Relaxed structures from a DFT study of the etch step (*C)3Si(OH) + H2O(g) + H2O(g) → (*C)2Si(OH)2 + *CH + H2O(g) (H2O breaking the Si-C back bond, with a second H2O as the proton's relay) on 4H-SiC(0001), with one OH on each top Si atom

They can include metastable forms, forms that only their symmetry keeps from distorting, and reference structures, such as a clean host or a free molecule. Many lattices were held, and may come from another functional. Learned potentials proposed many of the starting structures, and made any amorphous part.

A slab (48 C, 26 H, 13 O and 48 Si atoms), relaxed in r2SCAN+rVV10 with the first 36 atoms held:
135
Lattice="10.6518 0 0 -5.3259 9.2248 0 0 0 27.5" pbc="T T F"
H 0 0 6
H 5.326 0 6
H 2.663 1.538 6
H 7.989 1.538 6
H 0 3.075 6
H 5.326 3.075 6
H -2.663 4.613 6
H 2.663 4.613 6
H 0 6.15 6
H 5.326 6.15 6
H -2.663 7.688 6
H 2.663 7.688 6
C 0 0 7.098
C 5.326 0 7.098
C 2.663 1.537 7.098
C 7.989 1.537 7.098
C 0 3.075 7.098
C 5.326 3.075 7.098
C -2.663 4.612 7.098
C 2.663 4.612 7.098
C 0 6.15 7.098
C 5.326 6.15 7.098
C -2.663 7.687 7.098
C 2.663 7.687 7.098
Si 3.551 0 7.729
Si 8.877 0 7.729
Si 0.888 1.537 7.729
Si 6.214 1.537 7.729
Si -1.775 3.075 7.729
Si 3.551 3.075 7.729
Si 0.888 4.612 7.729
Si 6.213 4.612 7.729
Si -1.775 6.15 7.729
Si 3.551 6.15 7.729
Si -4.438 7.687 7.729
Si 0.888 7.687 7.729
C 0.88 1.547 9.618
C 6.211 1.534 9.606
C -1.778 3.081 9.62
C 3.545 3.075 9.599
C 0.888 4.618 9.62
C 6.219 4.612 9.622
C -1.778 6.148 9.63
C 3.564 6.148 9.616
C -4.432 7.689 9.621
C 0.887 7.681 9.62
C -1.78 9.222 9.619
C 3.554 9.22 9.598
Si 10.649 0.003 10.236
Si 2.658 1.543 10.233
Si 7.992 1.529 10.218
Si 5.315 3.073 10.221
Si 2.67 4.613 10.236
Si 2.671 7.685 10.231
Si -0.002 9.221 10.24
Si -0.007 3.091 10.257
Si -2.662 4.615 10.275
Si -0.006 6.146 10.265
Si 5.343 6.151 10.26
Si -2.662 7.684 10.266
C 10.645 0.007 12.11
C 2.652 1.55 12.106
C 7.995 1.517 12.077
C 5.299 3.066 12.083
C 2.676 4.616 12.11
C 2.678 7.682 12.102
C 0 9.222 12.118
C -0.012 3.102 12.154
C 7.977 4.598 12.191
C -0.009 6.144 12.165
C 5.357 6.151 12.157
C -2.659 7.686 12.167
Si 1.762 0.023 12.735
Si -0.894 1.549 12.744
Si 4.426 1.532 12.738
Si 7.061 3.014 12.691
Si 1.772 3.096 12.749
Si 1.793 6.153 12.735
Si 1.784 9.213 12.728
Si 4.454 4.612 12.756
Si -0.877 7.696 12.793
Si 4.453 7.687 12.756
Si -0.914 4.624 12.862
Si -3.525 6.145 12.859
C 6.989 2.891 14.53
C 1.741 0.091 14.605
C 4.41 1.52 14.622
C -0.9 1.569 14.625
C 1.774 3.131 14.634
C 4.484 4.617 14.642
C 1.847 6.169 14.596
C 4.478 7.694 14.642
C 1.794 9.194 14.602
H 7.528 3.812 14.686
C -0.864 7.709 14.705
C -0.87 4.67 14.84
C -3.494 6.236 14.817
Si -0.018 0.031 15.241
Si 7.978 1.487 15.222
Si 2.649 1.599 15.204
Si 2.712 4.643 15.236
Si 2.716 7.696 15.224
Si 5.36 0.016 15.263
Si 5.29 3.039 15.266
Si 0.004 3.078 15.301
Si 0.143 6.207 15.303
Si 5.355 6.155 15.321
Si -2.666 7.866 15.273
Si -2.38 5.147 15.911
O 7.517 3.999 16.835
O -0.043 0.09 16.892
O 7.905 1.451 16.871
O 2.67 1.626 16.88
O 5.205 2.942 16.908
O 2.781 4.672 16.887
O 0.585 6.214 16.913
O 2.859 7.733 16.868
O -2.746 8.163 16.906
O 0.104 9.214 16.905
O 0.099 2.912 16.95
O 5.355 6.076 16.964
H 6.127 0.576 17.247
H 1.953 2.184 17.236
H 7.757 2.372 17.177
H 4.384 2.518 17.209
H 1.995 5.133 17.243
O -1.834 5.987 17.223
H -2.816 9.096 17.192
H -0.271 2.065 17.26
H 4.535 5.694 17.319
H 2.014 7.597 17.323
H 4.574 8.778 17.284
H -0.234 6.126 17.448
H -2.186 6.908 17.408
H 7.016 4.423 17.546

A slab (48 C, 26 H, 13 O and 48 Si atoms), relaxed in r2SCAN+rVV10 with the first 36 atoms held:
135
Lattice="10.6518 0 0 -5.3259 9.2248 0 0 0 27.5" pbc="T T F"
H 0 0 6
H 5.326 0 6
H 2.663 1.538 6
H 7.989 1.538 6
H 0 3.075 6
H 5.326 3.075 6
H -2.663 4.613 6
H 2.663 4.613 6
H 0 6.15 6
H 5.326 6.15 6
H -2.663 7.688 6
H 2.663 7.688 6
C 0 0 7.098
C 5.326 0 7.098
C 2.663 1.537 7.098
C 7.989 1.537 7.098
C 0 3.075 7.098
C 5.326 3.075 7.098
C -2.663 4.612 7.098
C 2.663 4.612 7.098
C 0 6.15 7.098
C 5.326 6.15 7.098
C -2.663 7.687 7.098
C 2.663 7.687 7.098
Si 3.551 0 7.729
Si 8.877 0 7.729
Si 0.888 1.537 7.729
Si 6.214 1.537 7.729
Si -1.775 3.075 7.729
Si 3.551 3.075 7.729
Si 0.888 4.612 7.729
Si 6.213 4.612 7.729
Si -1.775 6.15 7.729
Si 3.551 6.15 7.729
Si -4.438 7.687 7.729
Si 0.888 7.687 7.729
C 8.872 0.013 9.617
C 0.892 1.533 9.599
C 6.209 1.538 9.621
C -1.779 3.079 9.622
C 3.557 3.074 9.618
C 0.89 4.612 9.607
C 6.218 4.611 9.629
C -1.778 6.145 9.62
C 3.555 6.153 9.618
C 0.89 7.692 9.599
C 6.209 7.685 9.619
C -1.78 9.214 9.619
Si -0.002 0.005 10.235
Si 2.663 1.533 10.233
Si 0.006 3.065 10.221
Si 2.666 4.613 10.237
Si 0.006 6.159 10.22
Si 2.662 7.696 10.232
Si -0.003 9.219 10.239
Si 7.979 1.55 10.261
Si 5.332 3.075 10.264
Si -2.663 4.613 10.275
Si 5.332 6.147 10.26
Si -2.673 7.674 10.258
C -0.005 0.01 12.109
C 2.661 1.528 12.107
C 0.017 3.053 12.084
C 2.663 4.615 12.114
C 0.019 6.168 12.082
C 2.66 7.706 12.103
C -0.009 9.211 12.117
C 7.97 1.561 12.159
C 5.333 3.075 12.163
C -2.64 4.613 12.191
C 5.332 6.144 12.155
C -2.682 7.663 12.154
Si 4.427 1.516 12.743
Si 1.781 3.07 12.734
Si -0.808 4.612 12.692
Si 1.786 6.167 12.732
Si 4.429 7.703 12.731
Si -3.56 9.217 12.749
Si 7.087 0.011 12.76
Si 9.754 1.543 12.756
Si 4.427 4.61 12.774
Si -0.9 7.671 12.756
Si 7.101 3.103 12.859
Si 7.097 6.123 12.855
C -0.661 4.611 14.535
C 7.054 0.024 14.647
C 4.384 1.474 14.618
C 9.728 1.553 14.644
C 1.788 3.065 14.62
C 1.801 6.185 14.609
C -0.928 7.649 14.644
C 4.393 7.742 14.593
C -3.58 9.21 14.626
H -1.734 4.639 14.662
C 4.405 4.605 14.67
C 7.025 3.092 14.822
C 7.016 6.135 14.822
Si 10.628 0.019 15.244
Si 2.626 1.511 15.222
Si 0.038 3.044 15.246
Si 2.629 4.624 15.234
Si 2.641 7.741 15.23
Si 7.959 1.544 15.322
Si 5.196 2.994 15.273
Si 0.049 6.176 15.251
Si 5.186 6.221 15.267
Si -2.698 7.681 15.304
Si -0.045 9.191 15.257
Si 7.439 4.611 15.902
O -1.809 4.62 16.759
O -0.003 0.046 16.889
O 2.669 1.545 16.884
O 4.999 2.808 16.912
O 0.242 2.911 16.882
O 2.55 4.653 16.892
O 0.184 6.367 16.888
O 4.873 6.428 16.895
O 2.665 7.891 16.88
O -0.136 9.158 16.904
O 8.038 1.546 16.965
O -2.756 7.736 16.957
H 1.874 1.997 17.235
H 4.212 2.286 17.186
H 3.496 7.53 17.245
H 8.063 0.649 17.337
H -0.55 2.573 17.327
O 6.502 4.646 17.278
H 3.28 5.172 17.266
H 0.897 5.823 17.263
H 0.183 8.304 17.251
H -2.15 8.39 17.341
H -4.651 8.691 17.269
H 5.914 3.855 17.449
H 5.502 5.838 17.387
H -2.007 4.791 17.687
